Relaxed structures from a DFT study of these cases:
- a Ge dangling bond (backed by two Ge and one O) with added H near the interface of Al2O3 on Ge(001)
- a Ge dangling bond (backed by two Ge and one O) near the interface of Al2O3 on Ge(001)

They can include metastable forms and reference structures, such as a clean host or a free molecule. Learned potentials proposed many of the starting structures, and made any amorphous part.

A periodic cell (Al52Ge96H5O90, charge -1), relaxed in r2SCAN:
243
Lattice="11.3521 0 0 0 11.3521 0 0.9681 0.4424 29.8057" pbc="T T T"
O 8.517 8.747 0.071
Ge 5.014 10.579 0.426
Ge 2.053 1.954 0.513
Ge 4.393 4.236 0.48
Ge 7.473 1.43 0.69
Ge 10.589 4.887 0.74
Ge 1.072 6.549 0.817
Ge 7.453 7.448 0.831
Ge 9.875 9.709 0.873
Ge 3.348 0.326 1.895
Ge 5.971 2.945 1.919
Ge 0.289 3.027 1.908
Ge 3.076 5.746 1.956
Ge 5.825 8.805 1.977
Ge 8.839 5.861 2.106
Ge 0.232 8.477 2.081
Ge 8.781 0.072 2.181
Ge 1.752 10.127 3.228
Ge 4.457 7.266 3.341
Ge 10.281 1.559 3.399
Ge 1.757 4.295 3.445
Ge 7.332 4.418 3.38
Ge 4.638 1.6 3.502
Ge 7.343 10.006 3.523
Ge 10.184 7.228 3.629
Ge 0.361 0.141 4.794
Ge 8.793 2.983 4.796
Ge 5.926 5.864 4.792
Ge 3.075 8.693 4.781
Ge 5.995 0.129 4.893
Ge 3.158 2.954 4.902
Ge 0.32 5.731 4.851
Ge 8.761 8.652 4.971
Ge 1.67 7.234 6.231
Ge 4.527 10.083 6.238
Ge 1.712 1.561 6.298
Ge 7.406 1.57 6.28
Ge 4.546 4.437 6.267
Ge 10.213 4.372 6.259
Ge 7.335 7.215 6.319
Ge 10.214 10.13 6.26
Ge 11.541 8.606 7.632
Ge 3.177 0.185 7.665
Ge 8.834 0.191 7.716
Ge 5.972 3.004 7.674
Ge 11.598 2.961 7.696
Ge 3.111 5.845 7.671
Ge 8.794 5.785 7.681
Ge 5.923 8.673 7.689
H 2.986 8.74 7.812
Ge 2.018 9.722 8.767
Ge 4.556 1.586 9.125
Ge 1.701 4.395 9.091
Ge 7.421 4.36 9.107
Ge 4.537 7.237 9.102
Ge 10.17 7.224 9.131
Ge 7.387 10.078 9.096
Ge 10.274 1.529 9.181
Ge 0.47 11.367 10.335
Ge 6.003 5.814 10.444
Ge 6 0.169 10.539
Ge 3.068 2.942 10.543
Ge 8.815 2.953 10.533
Ge 11.644 5.82 10.538
Ge 3.141 8.594 10.577
Ge 8.786 8.675 10.56
Ge 4.56 4.407 11.815
Ge 10.277 10.183 11.834
Ge 10.241 4.355 11.95
Ge 7.338 7.219 11.947
Ge 4.504 10.103 11.898
Ge 1.613 1.486 11.964
Ge 7.43 1.57 12.015
Ge 1.677 7.27 12.005
Ge 5.926 3.052 13.305
Ge 3.169 5.776 13.263
Ge 8.816 5.791 13.319
Ge 5.868 8.68 13.307
Ge 11.596 8.795 13.343
Ge 3.113 11.466 13.383
Ge 8.952 11.511 13.398
Ge 11.545 2.869 13.453
Ge 1.796 4.31 14.641
Ge 7.359 10.095 14.602
Ge 4.645 1.498 14.72
Ge 10.188 7.315 14.676
Ge 7.451 4.325 14.773
Ge 4.47 7.215 14.753
Ge 1.64 10.16 14.91
Ge 10.121 1.618 15.139
Ge 11.765 5.893 15.82
Ge 6.45 0.503 15.969
Ge 6.257 6.06 15.982
Ge 8.559 8.58 16.027
Ge 3.105 2.793 16.099
Ge 2.776 8.371 16.151
Ge 7.957 2.466 16.358
Ge 0.566 0.433 16.562
O 7.458 7.245 16.681
O 1.49 7.072 16.83
H 11.038 5.206 16.992
O 1.77 1.904 17.092
O 6.376 3.139 17.38
O 9.104 9.495 17.387
H 5.952 11.518 17.363
O 3.573 9.131 17.477
O 3.578 3.549 17.648
O 5.77 5.849 17.717
O 8.707 2.324 18.06
O 11.707 10.997 18.088
O 6.477 9.159 18.202
Al 5.248 4.221 18.387
Al 6.6 7.347 18.531
Al 1.843 3.138 18.564
Al 0.987 6.758 18.582
Al 4.782 9.178 18.686
O 1.68 5.086 18.813
Al 7.048 2.414 18.97
O 11.412 3.053 18.981
Al 8.342 9.369 18.986
O 5.769 1.288 19.236
O 1.265 8.318 19.209
O 10.746 6.205 19.331
O 8.134 7.573 19.392
Al 11.693 9.776 19.381
Al 9.866 2.216 19.528
O 5.057 7.676 19.572
O 6.616 3.956 19.735
O 4.365 4.768 19.826
O 10.058 9.162 19.841
O 4.455 10.393 19.929
Al 11.201 4.575 20.027
O 7.703 10.654 20.049
O 2.49 3.003 20.223
Al 6.02 11.294 20.219
O 8.105 1.882 20.345
Al 2.707 4.919 20.329
Al 9.781 7.432 20.324
O 10.261 0.693 20.555
O 9.766 3.736 20.678
O 1.356 10.695 20.697
Al 5.621 4.421 21.131
O 2.956 6.566 21.086
Al 3.093 10.472 21.086
O 1.057 4.959 21.285
Al 4.524 7.491 21.259
Al 8.545 11.663 21.347
Al 8.4 3.118 21.598
Al 11.616 0.438 21.652
O 5.649 6.12 21.7
O 11.166 7.375 21.722
O 8.773 6.966 21.815
Al 2.722 2.387 21.871
Al 1.394 6.609 21.924
O 3.445 0.648 22.019
O 3.509 8.985 22.002
O 6.261 11.517 21.997
O 4.568 3.293 22.063
O 6.245 8.508 22.111
O 0.963 1.892 22.326
O 7.261 4.209 22.344
Al 7.07 6.972 22.28
O 8.81 1.671 22.573
O 8.5 10.335 22.677
Al 4.903 0.596 23.065
Al 10.034 7.096 23.054
Al 6.759 9.866 23.11
O 11.266 10.887 23.157
O 2.575 3.246 23.498
O 1.717 6.699 23.588
Al 4.296 3.455 23.812
Al 3.848 9.06 23.758
O 5.105 10.371 23.869
O 7.394 6.435 23.952
Al 9.755 10.245 23.976
Al 0.896 2.686 24.053
Al 7.111 4.579 24.102
O 10.38 5.777 24.229
O 9.997 8.448 24.178
O 4.827 1.824 24.317
Al 8.86 1.829 24.285
O 10.29 2.887 24.433
O 4.434 7.591 24.383
O 5.304 4.767 24.526
O 7.369 2.755 24.58
O 2.58 10.009 24.637
Al 1.042 10.909 24.563
Al 12.128 5.917 24.724
O 7.137 9.114 24.837
O 9.02 11.563 25
O 1.315 1.229 25.059
O 0.872 4.232 25.183
Al 9.932 4.394 25.394
Al 4.899 6.336 25.437
Al 7.643 7.462 25.373
O 11.209 10.062 25.584
O 8.154 4.708 25.677
Al 10.715 8.25 25.942
Al 5.171 1.463 26.059
O 12.013 6.972 26.141
O 6.575 11.724 26.185
Al 7.3 3.236 26.337
Al 6.419 9.966 26.276
O 9.044 7.631 26.413
Al 3.24 10.135 26.363
O 3.72 0.568 26.456
O 6.339 6.875 26.467
O 2.762 3.088 26.66
O 3.765 5.871 26.715
Al 8.39 11.671 26.742
Al 2.124 1.432 26.775
O 5.651 2.974 26.822
O 8.504 2.141 26.927
O 4.875 9.587 26.95
Al 0.909 3.83 26.961
O 10.448 4.048 27.049
O 2.752 8.496 26.96
O 1.691 10.959 27.224
Al 2.138 6.825 27.273
O 7.915 9.952 27.327
Al 11.263 10.564 27.442
O 11.933 2.16 27.496
Al 3.463 4.342 27.615
O 9.982 11.735 27.582
O 10.713 8.897 27.657
Al 10.136 2.269 27.775
O 1.772 5.081 27.865
Al 8.983 8.658 27.957
Al 6.396 6.813 28.276
Al 3.879 8.601 28.432
O 6.234 5.176 28.863
O 7.999 7.446 28.898
H 5.543 10.54 28.875
O 2.616 1.349 28.971
O 2.544 7.318 28.973
Al 2.135 11.029 28.996
O 5.248 7.78 29.061
H 10.978 5.068 29.169
O 11.771 10.784 29.302
O 9.608 2.6 29.436
O 3.951 3.768 29.36
O 3.3 9.911 29.449
O 7.319 0.75 29.664

A periodic cell (Al52Ge96H5O90, charge -1), relaxed in r2SCAN:
243
Lattice="11.3521 0 0 0 11.3521 0 0.9681 0.4424 29.8057" pbc="T T T"
O 8.516 8.751 0.063
Ge 5.021 10.575 0.414
Ge 2.054 1.963 0.51
Ge 4.393 4.234 0.479
Ge 7.475 1.427 0.688
Ge 10.593 4.883 0.754
Ge 1.075 6.544 0.821
Ge 7.468 7.442 0.833
Ge 9.871 9.706 0.876
Ge 3.355 0.333 1.871
Ge 5.977 2.947 1.915
Ge 0.307 3.044 1.934
Ge 3.067 5.718 1.966
Ge 5.835 8.802 1.965
Ge 8.864 5.872 2.131
Ge 0.216 8.468 2.082
Ge 8.775 0.071 2.188
Ge 1.74 10.143 3.175
Ge 4.463 7.255 3.306
Ge 10.281 1.565 3.396
Ge 7.34 4.422 3.379
Ge 4.637 1.599 3.49
Ge 1.729 4.336 3.502
Ge 7.327 10.011 3.534
Ge 10.223 7.211 3.675
Ge 3.099 8.733 4.689
Ge 0.358 0.133 4.778
Ge 8.818 3.005 4.799
Ge 5.918 5.859 4.788
Ge 5.991 0.152 4.911
Ge 3.149 2.939 4.884
Ge 0.459 5.886 5
Ge 8.76 8.646 4.955
Ge 10.265 4.413 6.222
Ge 4.523 10.068 6.222
Ge 10.213 10.117 6.248
Ge 1.728 1.524 6.288
Ge 7.429 1.584 6.278
Ge 4.559 4.389 6.253
Ge 7.342 7.203 6.307
Ge 1.965 7.521 6.519
H 2.936 8.475 7.46
Ge 8.819 0.16 7.695
Ge 0.255 2.95 7.661
Ge 5.974 2.977 7.673
Ge 3.152 5.739 7.71
Ge 8.801 5.765 7.664
Ge 5.92 8.651 7.672
Ge 11.539 8.685 7.715
Ge 3.128 11.447 7.689
Ge 4.543 1.539 9.099
Ge 10.227 1.561 9.127
Ge 1.688 4.35 9.104
Ge 7.397 4.374 9.1
Ge 4.529 7.221 9.092
Ge 10.164 7.212 9.123
Ge 1.671 10.066 9.089
Ge 7.37 10.061 9.088
Ge 11.668 0.156 10.514
Ge 3.08 2.915 10.53
Ge 8.793 2.961 10.532
Ge 5.991 5.831 10.469
Ge 11.639 5.806 10.53
Ge 3.08 8.633 10.474
Ge 8.76 8.642 10.546
Ge 5.992 11.504 10.535
Ge 4.556 4.391 11.813
Ge 10.241 4.344 11.947
Ge 4.489 10.065 11.861
Ge 10.218 10.114 11.882
Ge 1.673 1.52 12.031
Ge 7.422 1.556 12.009
Ge 7.339 7.205 11.973
Ge 1.69 7.268 11.963
Ge 3.165 5.773 13.247
Ge 5.924 3.038 13.304
Ge 8.821 5.772 13.33
Ge 5.85 8.664 13.302
Ge 11.613 8.762 13.346
Ge 3.131 11.42 13.394
Ge 8.933 11.505 13.415
Ge 11.538 2.869 13.468
Ge 1.794 4.315 14.641
Ge 7.335 10.085 14.605
Ge 4.643 1.487 14.722
Ge 10.186 7.303 14.684
Ge 7.444 4.313 14.777
Ge 4.461 7.201 14.753
Ge 1.635 10.146 14.919
Ge 10.116 1.612 15.15
Ge 11.757 5.881 15.833
Ge 6.439 0.493 15.983
Ge 6.251 6.051 15.984
Ge 8.549 8.573 16.024
Ge 3.101 2.789 16.098
Ge 2.77 8.355 16.155
Ge 7.938 2.461 16.368
Ge 0.562 0.428 16.566
O 7.455 7.235 16.678
O 1.483 7.059 16.836
H 11.034 5.188 17.002
O 1.764 1.903 17.09
O 6.371 3.132 17.382
O 9.095 9.493 17.38
H 5.926 11.511 17.372
O 3.572 9.118 17.476
O 3.575 3.543 17.646
O 5.765 5.843 17.718
O 8.701 2.318 18.063
O 11.707 10.99 18.09
O 6.472 9.15 18.199
Al 5.243 4.217 18.392
Al 6.595 7.34 18.535
Al 1.839 3.135 18.568
Al 0.986 6.751 18.591
Al 4.778 9.17 18.689
O 1.679 5.079 18.815
Al 7.044 2.409 18.979
O 11.408 3.048 18.983
Al 8.34 9.364 18.985
O 5.766 1.282 19.238
O 1.265 8.314 19.21
O 10.744 6.198 19.333
O 8.132 7.567 19.39
Al 11.693 9.771 19.386
Al 9.862 2.21 19.535
O 5.055 7.67 19.576
O 6.61 3.953 19.733
O 4.361 4.763 19.828
O 10.056 9.156 19.836
O 4.452 10.388 19.929
Al 11.198 4.569 20.032
O 7.7 10.649 20.047
O 2.488 2.998 20.225
Al 6.017 11.288 20.221
Al 2.704 4.913 20.334
Al 9.778 7.427 20.325
O 8.102 1.879 20.351
O 10.257 0.687 20.556
O 9.765 3.73 20.683
O 1.353 10.691 20.699
Al 5.62 4.417 21.135
O 2.954 6.562 21.086
Al 3.091 10.468 21.09
O 1.055 4.956 21.288
Al 4.522 7.488 21.266
Al 8.538 11.657 21.353
Al 8.402 3.111 21.609
Al 11.613 0.434 21.656
O 5.648 6.116 21.701
O 11.163 7.372 21.72
O 8.771 6.962 21.814
Al 2.721 2.381 21.874
Al 1.392 6.606 21.926
O 3.446 0.644 22.019
O 3.507 8.981 22.004
O 6.264 11.516 21.996
O 4.567 3.288 22.065
O 6.244 8.504 22.108
O 0.962 1.889 22.326
O 7.259 4.205 22.342
Al 7.069 6.968 22.282
O 8.81 1.662 22.578
O 8.499 10.328 22.678
Al 4.905 0.593 23.066
Al 10.032 7.093 23.054
Al 6.759 9.858 23.114
O 11.266 10.883 23.159
O 2.574 3.243 23.498
O 1.715 6.698 23.589
Al 4.295 3.451 23.815
Al 3.845 9.057 23.762
O 5.106 10.366 23.865
O 7.395 6.431 23.952
Al 9.756 10.24 23.979
Al 0.895 2.684 24.056
Al 7.109 4.576 24.102
O 10.379 5.773 24.226
O 9.997 8.444 24.177
O 4.827 1.819 24.317
Al 8.86 1.825 24.292
O 10.29 2.884 24.431
O 4.435 7.585 24.376
O 5.303 4.765 24.525
O 7.368 2.754 24.577
O 2.58 10.008 24.639
Al 1.041 10.908 24.567
Al 12.127 5.915 24.725
O 7.136 9.108 24.837
O 9.018 11.557 25
O 1.315 1.227 25.061
O 0.87 4.23 25.182
Al 9.931 4.392 25.393
Al 4.898 6.335 25.439
Al 7.645 7.456 25.376
O 11.206 10.059 25.585
O 8.153 4.706 25.675
Al 10.715 8.248 25.944
Al 5.171 1.458 26.061
O 12.012 6.969 26.141
O 6.575 11.719 26.184
Al 7.3 3.234 26.336
Al 6.42 9.961 26.277
O 9.046 7.629 26.413
Al 3.237 10.135 26.368
O 3.719 0.567 26.458
O 6.34 6.871 26.466
O 2.76 3.089 26.659
O 3.762 5.871 26.712
Al 8.39 11.666 26.744
Al 2.125 1.432 26.782
O 5.653 2.97 26.82
O 8.508 2.137 26.915
O 4.872 9.582 26.941
Al 0.906 3.83 26.962
O 10.446 4.048 27.048
O 2.748 8.495 26.961
O 1.688 10.959 27.226
Al 2.135 6.825 27.276
O 7.915 9.947 27.327
Al 11.262 10.561 27.448
O 11.93 2.16 27.494
Al 3.459 4.344 27.615
O 9.98 11.732 27.582
O 10.716 8.893 27.658
Al 10.135 2.267 27.774
O 1.768 5.081 27.864
Al 8.985 8.656 27.961
Al 6.401 6.812 28.278
Al 3.878 8.598 28.433
O 6.236 5.175 28.863
O 8.006 7.441 28.899
H 5.554 10.533 28.863
O 2.611 1.354 28.968
O 2.55 7.314 28.976
Al 2.133 11.032 29.001
O 5.254 7.785 29.056
H 10.977 5.059 29.186
O 3.954 3.771 29.35
O 11.768 10.786 29.305
O 9.606 2.598 29.432
O 3.303 9.914 29.441
O 7.325 0.748 29.653

A periodic cell (Al52Ge96H5O90, charge -1), relaxed in r2SCAN:
243
Lattice="11.3521 0 0 0 11.3521 0 0.9681 0.4424 29.8057" pbc="T T T"
O 8.537 8.766 0.064
Ge 5.037 10.624 0.37
Ge 2.094 1.989 0.483
Ge 4.421 4.252 0.458
Ge 7.497 1.442 0.669
Ge 10.593 4.904 0.713
Ge 1.083 6.555 0.802
Ge 7.472 7.467 0.829
Ge 9.89 9.725 0.874
Ge 0.284 3.014 1.834
Ge 3.372 0.351 1.854
Ge 5.983 2.949 1.903
Ge 3.082 5.738 1.938
Ge 5.796 8.816 1.906
Ge 8.854 5.869 2.094
Ge 0.247 8.483 2.074
Ge 8.772 0.078 2.181
Ge 1.774 10.152 3.189
Ge 4.47 7.272 3.303
Ge 10.292 1.576 3.366
Ge 1.748 4.272 3.402
Ge 7.343 4.425 3.357
Ge 4.64 1.616 3.493
Ge 7.282 10.016 3.486
Ge 10.188 7.245 3.627
Ge 0.375 0.148 4.742
Ge 3.074 8.699 4.724
Ge 8.794 2.976 4.763
Ge 0.318 5.715 4.82
Ge 5.926 5.866 4.761
Ge 5.978 0.143 4.896
Ge 3.152 2.959 4.884
Ge 8.718 8.67 4.918
Ge 4.557 4.441 6.246
Ge 10.207 4.363 6.239
Ge 1.73 7.196 6.173
Ge 4.516 10.052 6.227
Ge 10.196 10.15 6.179
Ge 1.725 1.536 6.277
Ge 7.424 1.576 6.271
Ge 7.337 7.208 6.29
Ge 11.253 8.286 7.298
Ge 5.954 2.983 7.642
Ge 3.178 0.15 7.668
Ge 8.823 0.154 7.694
Ge 0.27 2.96 7.669
Ge 3.119 5.815 7.666
Ge 8.765 5.754 7.668
Ge 5.928 8.657 7.676
H 0.9 9.314 8.339
Ge 4.571 1.57 9.113
Ge 10.227 1.568 9.122
Ge 1.698 4.392 9.091
Ge 7.368 4.356 9.098
Ge 4.523 7.236 9.088
Ge 10.138 7.157 9.144
Ge 7.374 10.077 9.093
Ge 1.862 10.236 9.265
Ge 5.998 0.159 10.546
Ge 3.07 2.928 10.513
Ge 8.785 2.959 10.537
Ge 5.964 5.818 10.463
Ge 11.642 5.791 10.549
Ge 3.128 8.619 10.548
Ge 8.754 8.646 10.534
Ge 11.641 0.194 10.565
Ge 4.537 4.39 11.823
Ge 4.524 10.08 11.908
Ge 10.206 10.103 11.9
Ge 7.424 1.555 12.027
Ge 10.238 4.336 11.965
Ge 7.328 7.21 11.964
Ge 1.677 7.263 11.991
Ge 1.677 1.555 12.055
Ge 5.915 3.039 13.31
Ge 3.152 5.765 13.271
Ge 8.796 5.763 13.318
Ge 5.853 8.645 13.328
Ge 11.604 8.759 13.371
Ge 3.117 11.42 13.399
Ge 8.925 11.5 13.439
Ge 11.514 2.862 13.496
Ge 7.329 10.075 14.625
Ge 4.63 1.486 14.723
Ge 1.772 4.312 14.663
Ge 10.163 7.284 14.68
Ge 7.442 4.303 14.788
Ge 4.451 7.195 14.778
Ge 1.636 10.143 14.938
Ge 10.107 1.61 15.187
Ge 11.719 5.861 15.848
Ge 6.413 0.48 15.995
Ge 6.242 6.038 15.991
Ge 8.542 8.559 16.032
Ge 3.087 2.78 16.104
Ge 2.747 8.335 16.172
Ge 7.924 2.438 16.381
Ge 0.554 0.416 16.584
O 7.449 7.221 16.688
O 1.432 7.05 16.85
H 10.991 5.168 17.013
O 1.76 1.89 17.106
O 6.368 3.127 17.39
O 9.102 9.471 17.387
H 5.86 11.479 17.362
O 3.556 9.099 17.491
O 3.569 3.536 17.652
O 5.758 5.836 17.726
O 8.696 2.307 18.076
O 11.712 10.976 18.107
O 6.471 9.145 18.2
Al 5.239 4.21 18.397
Al 6.595 7.334 18.537
Al 1.838 3.128 18.576
Al 0.973 6.744 18.603
Al 4.777 9.164 18.689
O 1.671 5.074 18.826
Al 7.044 2.409 18.99
O 11.407 3.042 18.992
Al 8.342 9.358 18.99
O 5.764 1.285 19.246
O 1.266 8.3 19.235
O 10.736 6.19 19.344
O 8.129 7.563 19.398
Al 11.695 9.76 19.402
Al 9.86 2.208 19.542
O 5.057 7.667 19.58
O 6.612 3.957 19.736
O 4.36 4.76 19.834
O 10.055 9.151 19.845
O 4.455 10.386 19.927
Al 11.201 4.564 20.041
O 7.704 10.649 20.046
O 2.489 2.996 20.232
Al 6.02 11.286 20.219
Al 2.704 4.912 20.34
Al 9.776 7.423 20.331
O 8.098 1.88 20.364
O 10.257 0.687 20.563
O 9.767 3.726 20.692
O 1.357 10.69 20.708
Al 5.624 4.419 21.137
O 2.959 6.56 21.091
Al 3.096 10.469 21.09
O 1.056 4.958 21.298
Al 4.524 7.486 21.268
Al 8.537 11.659 21.357
Al 8.407 3.111 21.619
Al 11.616 0.438 21.658
O 5.652 6.117 21.706
O 11.167 7.377 21.723
O 8.776 6.964 21.822
Al 2.729 2.38 21.877
Al 1.396 6.613 21.926
O 3.455 0.645 22.02
O 3.514 8.983 22.003
O 6.274 11.516 21.995
O 4.577 3.287 22.066
O 6.252 8.508 22.111
O 0.97 1.89 22.329
O 7.266 4.21 22.348
Al 7.073 6.971 22.284
O 8.817 1.662 22.587
O 8.505 10.331 22.682
Al 4.916 0.598 23.064
Al 10.04 7.102 23.058
Al 6.767 9.861 23.115
O 11.271 10.889 23.163
O 2.584 3.245 23.498
O 1.723 6.713 23.588
Al 4.305 3.456 23.815
Al 3.855 9.065 23.758
O 5.116 10.373 23.867
O 7.4 6.439 23.956
Al 9.762 10.248 23.98
Al 0.905 2.69 24.054
Al 7.12 4.582 24.106
O 10.388 5.784 24.229
O 10.007 8.454 24.181
O 4.844 1.826 24.314
Al 8.872 1.831 24.299
O 10.301 2.892 24.433
O 4.449 7.594 24.37
O 5.313 4.77 24.525
O 7.382 2.762 24.585
O 2.591 10.019 24.634
Al 1.052 10.917 24.565
Al 12.137 5.926 24.722
O 7.152 9.118 24.838
O 9.033 11.564 25.009
O 1.326 1.235 25.062
O 0.883 4.24 25.176
Al 9.944 4.401 25.392
Al 4.919 6.346 25.429
Al 7.664 7.467 25.374
O 11.224 10.068 25.589
O 8.167 4.717 25.678
Al 10.733 8.26 25.945
Al 5.19 1.47 26.057
O 12.027 6.981 26.139
O 6.592 11.731 26.189
Al 7.317 3.246 26.343
Al 6.438 9.973 26.277
O 3.737 0.576 26.449
O 9.063 7.641 26.416
Al 3.255 10.147 26.36
O 6.357 6.885 26.462
O 2.779 3.101 26.64
O 3.78 5.887 26.701
Al 2.146 1.443 26.779
O 5.667 2.981 26.821
Al 8.407 11.678 26.754
O 8.527 2.15 26.921
O 4.891 9.594 26.942
Al 0.926 3.841 26.953
O 10.465 4.058 27.045
O 2.768 8.508 26.95
O 1.709 10.97 27.226
Al 2.155 6.837 27.264
O 7.932 9.959 27.329
Al 11.284 10.574 27.447
O 11.954 2.173 27.496
Al 3.481 4.357 27.592
O 10.002 11.746 27.587
O 10.736 8.906 27.661
Al 10.159 2.282 27.772
O 1.79 5.093 27.852
Al 9.005 8.669 27.959
Al 6.425 6.825 28.271
Al 3.898 8.611 28.423
H 5.541 10.607 28.82
O 2.655 1.367 28.948
O 6.288 5.188 28.856
O 8.024 7.459 28.897
O 2.564 7.332 28.962
Al 2.16 11.048 28.998
H 10.973 5.124 29.138
O 5.268 7.787 29.05
O 3.989 3.801 29.315
O 11.795 10.806 29.309
O 9.636 2.625 29.431
O 3.324 9.923 29.44
O 7.364 0.768 29.606
